Relaxed surfaces of Ag2CdSiTeSe3 (Cm)

Miller indices refer to the conventional cell with roughly a = 8.5 Å, b = 8.3 Å, c = 7.4 Å, beta = 124.0°. A slab's termination, or an adsorbate's site, needn't be the most stable one. Unless it was free, the lattice is the bulk crystal's, which may come from another functional.

A (001) slab (6 Ag, 3 Cd, 9 Se, 3 Si and 3 Te atoms), relaxed in r2SCAN with the first 14 atoms held:
24
Lattice="5.9499 0 0 -0.1189 5.9487 0 0 0 32.7466" pbc="T T F"
Se 2.814 3.074 11.499
Te 0.097 5.737 11.709
Ag 1.515 1.651 13.316
Ag 4.211 4.401 13.316
Se 3.112 0.205 14.864
Se 5.688 2.833 14.864
Si 4.464 1.457 16.245
Cd 1.369 4.49 16.27
Se 5.772 0.175 17.615
Te 3.054 2.838 17.825
Ag 1.219 1.502 19.431
Ag 4.353 4.7 19.431
Se 0.001 3.254 20.98
Se 2.577 5.882 20.98
Ag 1.529 1.406 8.419
Se 0.018 3.319 8.7
Se 2.956 5.471 8.689
Cd 4.493 1.447 10.093
Si 1.514 4.37 10.12
Cd 4.358 1.551 22.446
Si 1.369 4.494 22.352
Se 2.912 3.498 23.732
Te 5.707 5.574 24.024
Ag 1.439 1.642 24.295

A (010) slab (6 Ag, 3 Cd, 9 Se, 3 Si and 3 Te atoms), relaxed in r2SCAN with the first 10 atoms held:
24
Lattice="7.3859 0 0 -2.6208 7.0363 0 0 0 26.5815" pbc="T T F"
Ag 0.018 0.028 11.052
Ag 2.401 3.547 11.365
Se 4.891 4.461 11.451
Cd 3.674 0.158 13.291
Te 6.285 1.24 13.291
Si -1.302 3.76 13.291
Se 0.859 4.509 13.291
Se 4.891 4.461 15.131
Ag 2.401 3.547 15.217
Ag 0.018 0.028 15.53
Se 2.807 0.938 7.176
Ag 0.527 0.524 7.948
Te 1.521 4.684 8.868
Si 3.652 0.158 9.06
Se 5.827 1.032 9.164
Cd -0.801 3.514 9.685
Se 2.55 0.88 10.979
Se 2.55 0.88 15.603
Cd -0.801 3.514 16.897
Se 5.827 1.032 17.418
Si 3.652 0.158 17.521
Te 1.521 4.684 17.713
Ag 0.527 0.524 18.634
Se 2.807 0.938 19.406

A (001) slab (6 Ag, 3 Cd, 9 Se, 3 Si and 3 Te atoms), relaxed in r2SCAN with the first 12 atoms held:
24
Lattice="5.9499 0 0 -0.1189 5.9487 0 0 0 31.1402" pbc="T T F"
Se 2.814 3.074 11.499
Te 0.097 5.737 11.709
Ag 1.515 1.651 13.316
Ag 4.211 4.401 13.316
Se 3.112 0.205 14.864
Se 5.688 2.833 14.864
Si 4.464 1.457 16.245
Cd 1.369 4.49 16.27
Se 5.772 0.175 17.615
Te 3.054 2.838 17.825
Ag 1.219 1.502 19.431
Ag 4.353 4.7 19.431
Ag 0.915 0.996 7.541
Ag 4.854 5.014 7.541
Se 0.152 3.115 8.702
Se 2.72 5.734 8.702
Cd 4.484 1.437 10.127
Si 1.507 4.355 10.149
Se -0.009 3.247 20.929
Se 2.585 5.893 20.929
Si 1.37 4.49 22.32
Cd 4.305 1.612 22.448
Se 2.632 3.252 23.717
Te -0.03 5.861 23.901

A (111) slab (8 Ag, 4 Cd, 12 Se, 4 Si and 4 Te atoms), relaxed in r2SCAN with the first 12 atoms held:
32
Lattice="5.9499 0 0 2.8733 10.7556 0 0 0 27.2445" pbc="T T F"
Se 3.1 1.059 11.333
Ag 7.451 9.643 11.716
Te 5.615 7.631 12.278
Cd 7.301 5.388 12.617
Se 5.676 3.22 12.828
Ag 1.324 1.15 13.28
Se 2.898 9.703 13.965
Si 4.206 7.869 14.362
Se 2.981 5.952 14.716
Ag 4.459 3.781 15.098
Te 2.623 1.769 15.66
Cd 7.182 10.281 16
Se 5.951 10.527 7.359
Se 6.204 6.813 7.609
Si 6.906 8.799 8.256
Te 5.501 2.627 8.746
Ag 7.052 4.834 9.054
Cd 1.383 0.579 9.27
Se 2.796 8.926 9.526
Ag 4.695 6.898 9.735
Se 3.129 4.886 10.642
Si 4.341 2.953 10.957
Se 5.699 8.018 16.112
Ag 1.748 6.149 17.09
Se 5.906 3.913 17.31
Si 1.135 1.972 17.712
Ag 4.021 7.854 17.979
Se 3.001 10.661 18.019
Cd 3.737 4.415 18.819
Ag 4.104 0.881 19.122
Se 2.206 2.333 19.702
Te 2.455 6.655 19.7

A (110) slab (12 Ag, 6 Cd, 18 Se, 6 Si and 6 Te atoms), relaxed in r2SCAN with the first 22 atoms held:
48
Lattice="7.3859 0 0 -2.6208 10.904 0 0 0 30.5258" pbc="T T F"
Se 4.891 4.655 11.674
Se -0.113 10.107 11.674
Cd 6.057 2.372 12.575
Cd 1.053 7.824 12.575
Te 1.281 3.071 13.402
Te 3.664 8.523 13.402
Ag 2.401 0.578 13.921
Ag 4.783 6.03 13.921
Se 4.891 1.103 14.675
Se -0.113 6.554 14.675
Si 1.08 4.697 15.327
Si 3.463 10.148 15.327
Se 3.241 5.18 15.899
Se -1.762 10.632 15.899
Ag 4.783 3.088 16.407
Ag -0.22 8.54 16.407
Se -0.113 3.743 17.05
Se 2.27 9.195 17.05
Cd 1.053 1.461 17.951
Cd 3.436 6.913 17.951
Te 3.664 2.159 18.777
Te -1.34 7.611 18.777
Te 6.174 4.287 7.773
Te 1.398 9.941 7.755
Cd -0.779 8.617 8.528
Ag 1.955 7.593 8.946
Se 2.654 2.128 9.129
Ag 0.092 2.356 9.142
Se 4.628 7.358 9.372
Si 6.001 5.487 9.859
Si 3.694 0.344 9.985
Se 5.907 0.69 10.526
Se 0.778 6.063 10.589
Ag 2.381 3.906 10.982
Ag 4.771 9.463 11.023
Ag -0.532 4.988 19.407
Ag 2.176 10.499 19.411
Se 2.114 5.642 19.895
Se -0.028 0.201 20.034
Si 3.431 3.906 20.653
Si -1.56 9.138 20.793
Ag -0.164 2.563 21.198
Ag 3.017 7.447 21.39
Se 0.715 9.325 21.354
Se 5.446 4.388 21.521
Cd 2.94 0.865 21.671
Se 2.17 3.124 22.424
Se 4.825 8.564 22.663
